Relaxed structures: P63/mmc NiAs(10-10) on Pcca BiGaO3(001)

3 cells of NiAs(10-10) on 2 of BiGaO3(001), with [0001] along [010]; the film is strained by +2.9% and +0.4% in the plane and −1.5% along its normal. The learned potential PET-MAD placed the film on the substrate, for up to three pairs of terminations. DFT then relaxed up to 6 Å on each side of the interface, with the rest of the substrate held and the rest of the film rigid, and the same atoms of each slab alone.

The interface (24 As, 16 Bi, 16 Ga, 24 Ni and 48 O atoms), relaxed in r2SCAN+rVV10:
128
Lattice="5.1431 0 0 0 10.8267 0 0 0 44.8" pbc="T T F"
O 3.397 3.028 6.551
O 3.397 8.441 6.551
Bi 4.869 4.145 7.561
Bi 4.869 9.559 7.561
Ga 2.709 2.04 7.892
Ga 2.709 7.453 7.892
O 0.915 2.176 8.209
O 0.915 7.589 8.209
O 3.631 0.543 8.481
O 3.631 5.956 8.481
O 3.619 3.261 9.177
O 3.619 8.675 9.177
O 0.881 4.848 9.672
O 0.881 10.261 9.672
Bi 5.062 1.34 9.979
Bi 5.062 6.754 9.979
Ga 2.452 4.161 10.322
Ga 2.452 9.574 10.322
O 1.88 2.678 11.335
O 1.88 8.091 11.335
O 3.313 5.403 11.395
O 3.313 10.816 11.395
Ga 2.572 1.353 12.448
Ga 2.572 6.767 12.448
Bi 0 4.06 12.713
Bi 0 9.473 12.713
O 1.187 0.512 13.334
O 3.956 2.194 13.334
O 1.187 5.926 13.334
O 3.956 7.608 13.334
O 1.187 3.219 14.342
O 3.956 4.901 14.342
O 1.187 8.632 14.342
O 3.956 10.315 14.342
Bi 0 1.353 14.963
Bi 0 6.767 14.963
Ga 2.572 4.06 15.228
Ga 2.572 9.473 15.228
O 1.854 0 16.308
O 3.289 2.707 16.308
O 1.854 5.413 16.308
O 3.289 8.12 16.308
Ga 2.572 1.353 17.387
Ga 2.572 6.767 17.387
Bi 0 4.06 17.652
Bi 0 9.473 17.652
O 3.956 0.512 18.273
O 1.187 2.194 18.273
O 3.956 5.926 18.273
O 1.187 7.608 18.273
O 3.956 3.219 19.281
O 1.187 4.901 19.281
O 3.956 8.632 19.281
O 1.187 10.315 19.281
Bi 0 1.353 19.902
Bi 0 6.767 19.902
Ga 2.572 4.06 20.167
Ga 2.572 9.473 20.167
O 1.824 2.661 21.185
O 1.833 8.111 21.222
O 3.252 5.385 21.296
O 3.222 10.796 21.302
Ga 2.689 6.889 22.286
Ga 2.62 1.425 22.358
Bi 0.107 4.024 22.481
Bi 0.038 9.613 22.677
O 4.242 2.17 22.837
O 4.175 7.627 23.1
O 1.54 5.956 23.415
O 1.486 0.481 23.517
O 1.563 3.2 23.927
O 1.356 8.665 24.177
O 4.295 4.836 24.284
O 4.061 10.494 24.323
Ga 2.507 4.645 24.47
Bi 0.174 6.916 24.942
Bi 0.095 1.523 25.004
Ga 2.376 10.011 25.001
O 1.986 5.64 25.928
O 1.317 0.184 26.157
As 3.193 2.07 27.323
As 3.196 9.081 27.286
As 2.819 5.596 27.545
Ni 1.712 0.209 28.101
Ni 4.342 7.284 28.262
Ni 4.204 0.133 28.443
Ni 4.296 3.899 28.371
Ni 1.772 3.63 28.453
Ni 1.793 7.51 28.489
As 0.327 1.956 29.122
As 0.411 9.219 29.143
As 0.585 5.587 29.189
As 2.716 0.162 30.242
As 3.08 3.76 30.39
As 3.185 7.407 30.369
Ni 4.249 1.846 31.246
Ni 4.266 9.335 31.243
Ni 1.677 2.036 31.305
Ni 1.745 5.62 31.291
Ni 1.698 9.092 31.282
Ni 4.322 5.559 31.358
As 0.433 0.168 32.293
As 0.433 3.777 32.293
As 0.433 7.386 32.293
As 3.004 1.973 33.339
As 3.004 5.582 33.339
As 3.004 9.19 33.339
Ni 1.727 0.171 34.339
Ni 4.28 0.167 34.338
Ni 1.727 3.78 34.339
Ni 4.28 3.776 34.338
Ni 1.727 7.388 34.339
Ni 4.28 7.385 34.338
As 0.432 1.972 35.265
As 0.432 5.581 35.265
As 0.432 9.19 35.265
As 3.002 0.167 36.494
As 3.002 3.776 36.494
As 3.002 7.385 36.494
Ni 1.662 1.975 37.231
Ni 4.34 1.969 37.231
Ni 1.662 5.584 37.231
Ni 4.34 5.577 37.231
Ni 1.662 9.193 37.231
Ni 4.34 9.186 37.231
As 0.43 0.168 38.273
As 0.43 3.776 38.273
As 0.43 7.385 38.273

The strained slab of P63/mmc NiAs(10-10) alone (24 As and 24 Ni atoms), relaxed in r2SCAN+rVV10:
48
Lattice="5.1431 0 0 0 10.8267 0 0 0 24" pbc="T T F"
As 3.116 1.991 6.527
As 2.81 5.575 6.516
As 3.043 9.18 6.537
Ni 4.201 0.137 7.584
Ni 1.716 0.229 7.582
Ni 1.756 3.636 7.585
Ni 4.229 3.946 7.579
Ni 4.241 7.233 7.579
Ni 1.764 7.487 7.584
As 0.283 1.99 8.309
As 0.598 5.575 8.317
As 0.362 9.183 8.303
As 2.919 0.168 9.544
As 3.007 3.776 9.547
As 3.034 7.393 9.545
Ni 4.271 1.947 10.505
Ni 1.679 2.002 10.491
Ni 1.71 5.592 10.513
Ni 4.3 5.575 10.486
Ni 1.686 9.158 10.496
Ni 4.279 9.226 10.498
As 0.416 0.17 11.483
As 0.416 3.779 11.483
As 0.416 7.388 11.483
As 2.988 1.975 12.529
As 2.988 5.583 12.529
As 2.988 9.192 12.529
Ni 1.71 0.173 13.529
Ni 4.263 0.169 13.529
Ni 1.71 3.782 13.529
Ni 4.263 3.778 13.529
Ni 1.71 7.391 13.529
Ni 4.263 7.387 13.529
As 0.415 1.974 14.455
As 0.415 5.583 14.455
As 0.415 9.192 14.455
As 2.985 0.169 15.684
As 2.985 3.778 15.684
As 2.985 7.387 15.684
Ni 1.646 1.977 16.422
Ni 4.323 1.971 16.421
Ni 1.646 5.586 16.422
Ni 4.323 5.58 16.421
Ni 1.646 9.195 16.422
Ni 4.323 9.188 16.421
As 0.414 0.17 17.463
As 0.414 3.779 17.463
As 0.414 7.387 17.463
